Relaxed structures: P21/m HfSe3(001) on R-3m Bi2Te3(0001)

4 cells of HfSe3(001) on 5 of Bi2Te3(0001), with [010] along [10-10]; the film is strained by +2.2% and +2.1% in the plane and −0.6% along its normal. The learned potential PET-MAD placed the film on the substrate, for up to three pairs of terminations. DFT then relaxed up to 6 Å on each side of the interface, with the rest of the substrate held and the rest of the film rigid, and the same atoms of each slab alone.

The interface (30 Bi, 24 Hf, 72 Se and 45 Te atoms), relaxed in r2SCAN+rVV10:
171
Lattice="0 7.6092 0 -10.983 -3.8046 0 0 0 71.68" pbc="T T F"
Te -10.976 -3.8 7.491
Te -8.779 0.005 7.491
Te -4.386 0.005 7.491
Te -6.583 3.81 7.491
Te -2.189 3.81 7.491
Bi -8.78 -2.531 9.198
Bi -10.976 1.273 9.198
Bi -6.583 1.273 9.198
Bi -2.19 1.273 9.198
Bi -4.386 5.078 9.198
Te -10.979 -1.264 11.262
Te -6.586 -1.264 11.262
Te -8.783 2.54 11.262
Te -4.39 2.54 11.262
Te -2.193 6.345 11.262
Bi -8.786 0 13.298
Bi -4.393 0 13.298
Bi 0 0 13.298
Bi -6.59 3.805 13.298
Bi -2.197 3.805 13.298
Te -8.786 -2.536 15.017
Te -6.59 1.268 15.017
Te -2.197 1.268 15.017
Te -4.393 5.073 15.017
Te 0 5.073 15.017
Te -6.59 -1.268 18.03
Te -8.786 2.536 18.03
Te -4.393 2.536 18.03
Te 0 2.536 18.03
Te -2.197 6.341 18.03
Bi -8.786 0 19.749
Bi -4.393 0 19.749
Bi 0 0 19.749
Bi -6.59 3.805 19.749
Bi -2.197 3.805 19.749
Te -8.786 -2.536 21.787
Te -6.59 1.268 21.787
Te -2.197 1.268 21.787
Te -4.393 5.073 21.787
Te 0 5.073 21.787
Bi -6.59 -1.268 23.826
Bi -8.786 2.536 23.826
Bi -4.393 2.536 23.826
Bi 0 2.536 23.826
Bi -2.197 6.341 23.826
Te -8.786 0 25.545
Te -4.393 0 25.545
Te 0 0 25.545
Te -6.59 3.805 25.545
Te -2.197 3.805 25.545
Te -8.786 -2.536 28.557
Te -6.59 1.268 28.557
Te -2.197 1.268 28.557
Te -4.393 5.073 28.557
Te 0 5.073 28.557
Bi -6.59 -1.268 30.276
Bi -8.786 2.536 30.276
Bi -4.393 2.536 30.276
Bi 0 2.536 30.276
Bi -2.197 6.341 30.276
Te -8.783 0.001 32.318
Te -4.4 0.001 32.321
Te -0.007 0.001 32.304
Te -6.591 3.806 32.313
Te -2.197 3.805 32.305
Bi -8.797 -2.557 34.36
Bi -6.598 1.264 34.383
Bi -2.208 1.255 34.363
Bi -4.399 5.053 34.362
Bi -0.008 5.058 34.357
Te -6.595 -1.279 36.048
Te -8.813 2.532 36.081
Te -4.381 2.534 36.092
Te 0 2.531 36.057
Te -2.203 6.336 36.053
Se -7.851 0.634 39.368
Se -5.5 0.618 39.369
Se -0.009 0.602 39.366
Se -2.359 0.653 39.368
Se -7.853 4.445 39.371
Se -5.503 4.423 39.367
Se -2.36 4.428 39.368
Se -0.009 4.439 39.37
Hf -6.674 -1.276 40.969
Hf -6.675 2.529 40.966
Hf -1.177 2.529 40.967
Hf -1.19 6.333 40.968
Se -9.418 -1.277 41.919
Se -3.927 -1.277 41.92
Se -9.419 2.529 41.921
Se -3.926 2.529 41.922
Se -6.674 0.627 42.905
Se -1.182 0.627 42.905
Se -6.674 4.43 42.906
Se -1.183 4.431 42.906
Hf -9.422 -3.179 43.862
Hf -9.422 0.625 43.862
Hf -3.93 0.625 43.862
Hf -3.93 4.43 43.862
Se -10.592 -1.345 45.476
Se -5.101 -1.345 45.476
Se -8.249 -1.2 45.466
Se -10.592 2.459 45.476
Se -5.101 2.459 45.476
Se -8.249 2.604 45.466
Se -2.757 2.604 45.466
Se -2.757 6.409 45.466
Se -9.115 0.542 48.733
Se -3.623 0.542 48.733
Se -6.774 0.712 48.708
Se -1.282 0.712 48.708
Se -9.115 4.346 48.733
Se -3.623 4.346 48.733
Se -6.774 4.516 48.708
Se -1.282 4.516 48.708
Hf -7.937 -1.276 50.333
Hf -7.937 2.529 50.333
Hf -2.446 2.529 50.333
Hf -2.446 6.333 50.333
Se -10.682 -1.274 51.284
Se -5.19 -1.274 51.284
Se -10.682 2.531 51.284
Se -5.19 2.531 51.284
Se -7.933 0.625 52.269
Se -2.441 0.625 52.269
Se -7.933 4.429 52.269
Se -2.441 4.429 52.269
Hf -10.679 -3.179 53.223
Hf -10.679 0.625 53.223
Hf -5.187 0.625 53.223
Hf -5.187 4.43 53.223
Se -6.358 -1.345 54.836
Se -9.506 -1.2 54.826
Se -4.014 -1.2 54.826
Se -6.358 2.459 54.836
Se -0.867 2.459 54.836
Se -9.506 2.604 54.826
Se -4.014 2.604 54.826
Se -0.867 6.264 54.836
Se -10.372 -3.263 58.094
Se -10.372 0.542 58.094
Se -4.88 0.542 58.094
Se -8.031 0.712 58.069
Se -2.539 0.712 58.069
Se -4.88 4.346 58.094
Se -8.031 4.516 58.069
Se -2.539 4.516 58.069
Hf -9.194 -1.276 59.694
Hf -3.703 -1.276 59.694
Hf -9.194 2.528 59.694
Hf -3.703 2.529 59.694
Se -6.449 -1.274 60.649
Se -6.449 2.53 60.649
Se -0.958 2.53 60.649
Se -0.958 6.335 60.649
Se -9.189 -3.18 61.63
Se -9.189 0.625 61.63
Se -3.697 0.625 61.63
Se -3.697 4.429 61.63
Hf -6.451 0.628 62.594
Hf -0.959 0.628 62.594
Hf -6.451 4.432 62.594
Hf -0.959 4.433 62.594
Se -10.766 -1.287 64.189
Se -7.627 -1.261 64.187
Se -5.275 -1.287 64.189
Se -10.766 2.517 64.189
Se -7.627 2.544 64.187
Se -5.275 2.517 64.189
Se -2.136 2.544 64.187
Se -2.136 6.348 64.187

The strained slab of P21/m HfSe3(001) alone (24 Hf and 72 Se atoms), relaxed in r2SCAN+rVV10:
96
Lattice="0 7.6092 0 -10.983 -3.8046 0 0 0 38.4" pbc="T T F"
Se -7.854 0.64 6.788
Se -5.504 0.613 6.787
Se -2.365 0.638 6.79
Se -0.012 0.616 6.789
Se -7.855 4.445 6.79
Se -5.503 4.417 6.789
Se -2.363 4.442 6.789
Se -0.011 4.421 6.788
Hf -6.677 -1.275 8.382
Hf -6.678 2.529 8.382
Hf -1.187 2.53 8.382
Hf -1.187 6.335 8.382
Se -9.419 -1.277 9.35
Se -3.928 -1.277 9.349
Se -3.929 2.528 9.349
Se -9.42 2.529 9.35
Se -6.675 0.626 10.327
Se -1.183 0.627 10.327
Se -6.675 4.431 10.327
Se -1.184 4.431 10.327
Hf -9.422 -3.179 11.286
Hf -9.422 0.625 11.286
Hf -3.93 0.625 11.286
Hf -3.93 4.43 11.286
Se -10.592 -1.345 12.9
Se -5.101 -1.345 12.9
Se -8.249 -1.2 12.89
Se -10.592 2.459 12.9
Se -5.101 2.459 12.9
Se -8.249 2.604 12.89
Se -2.757 2.604 12.89
Se -2.757 6.409 12.89
Se -6.774 0.712 16.132
Se -1.282 0.712 16.132
Se -6.774 4.516 16.132
Se -1.282 4.516 16.132
Se -9.115 0.542 16.157
Se -3.623 0.542 16.157
Se -9.115 4.346 16.157
Se -3.623 4.346 16.157
Hf -7.937 -1.276 17.757
Hf -7.937 2.529 17.757
Hf -2.446 2.529 17.757
Hf -2.446 6.333 17.757
Se -10.682 -1.274 18.708
Se -5.19 -1.274 18.708
Se -10.682 2.531 18.708
Se -5.19 2.531 18.708
Se -7.933 0.625 19.693
Se -2.441 0.625 19.693
Se -7.933 4.429 19.693
Se -2.441 4.429 19.693
Hf -10.679 -3.179 20.647
Hf -10.679 0.625 20.647
Hf -5.187 0.625 20.647
Hf -5.187 4.43 20.647
Se -6.358 -1.345 22.26
Se -9.506 -1.2 22.25
Se -4.014 -1.2 22.25
Se -6.358 2.459 22.26
Se -0.867 2.459 22.26
Se -9.506 2.604 22.25
Se -4.014 2.604 22.25
Se -0.867 6.264 22.26
Se -10.372 -3.263 25.518
Se -10.372 0.542 25.518
Se -4.88 0.542 25.518
Se -8.031 0.712 25.493
Se -2.539 0.712 25.493
Se -4.88 4.346 25.518
Se -8.031 4.516 25.493
Se -2.539 4.516 25.493
Hf -9.194 -1.276 27.118
Hf -3.703 -1.276 27.118
Hf -9.194 2.528 27.118
Hf -3.703 2.529 27.118
Se -6.449 -1.274 28.073
Se -6.449 2.53 28.073
Se -0.958 2.53 28.073
Se -0.958 6.335 28.073
Se -9.189 -3.18 29.054
Se -9.189 0.625 29.054
Se -3.697 0.625 29.054
Se -3.697 4.429 29.054
Hf -6.451 0.628 30.018
Hf -0.959 0.628 30.018
Hf -6.451 4.432 30.018
Hf -0.959 4.433 30.018
Se -10.766 -1.287 31.613
Se -7.627 -1.261 31.611
Se -5.275 -1.287 31.613
Se -10.766 2.517 31.613
Se -7.627 2.544 31.611
Se -5.275 2.517 31.613
Se -2.136 2.544 31.611
Se -2.136 6.348 31.611
